Relaxed crystal structures

La2YZr2Si4 (P21/c), relaxed in r2SCAN:
{"group": "P2_1/c", "cell": {"a": 7.619, "b": 7.648, "c": 7.392, "beta": 108.65}, "sites": [["La", "4e", 0.3109, 0.1705, 0.4276], ["Zr", "4e", 0.2482, 0.8223, 0.7513], ["Y", "2a", 0, 0, 0], ["Si", "4e", 0.0003, 0.3818, 0.1211], ["Si", "4e", 0.4253, 0.9612, 0.1284]]}

La2YZr2Si4 (Pc), relaxed in r2SCAN:
{"group": "Pc", "cell": {"a": 7.631, "b": 7.674, "c": 7.39, "beta": 107.52}, "sites": [["La", "2a", 0.315, 0.9228, 0.428], ["La", "2a", 0.7051, 0.5805, 0.5807], ["Y", "2a", 0.2589, 0.5722, 0.7512], ["Zr", "2a", 0.7646, 0.9286, 0.2595], ["Zr", "2a", 0.0034, 0.7582, 0.0037], ["Si", "2a", 1.006, 0.1209, 0.1301], ["Si", "2a", 0.999, 0.3637, 0.8697], ["Si", "2a", 0.4393, 0.7232, 0.1301], ["Si", "2a", 0.6042, 0.7903, 0.8911]]}

La2Zr3SnSi3 (P21), relaxed in r2SCAN:
{"group": "P2_1", "cell": {"a": 7.73, "b": 7.604, "c": 7.446, "beta": 109.15}, "sites": [["La", "2a", 0.3007, 0.172, 0.1909], ["La", "2a", 0.6945, 0.8362, 0.3271], ["Zr", "2a", 0.2367, 0.8254, 0.4894], ["Zr", "2a", 0.7715, 0.173, -0.0062], ["Zr", "2a", -0.0064, 0.002, 0.7478], ["Si", "2a", 0.0061, 0.378, 0.8802], ["Si", "2a", 0.9993, 0.6268, 0.619], ["Sn", "2a", 0.419, 0.9593, 0.8855], ["Si", "2a", 0.5901, 0.0465, 0.6197]]}
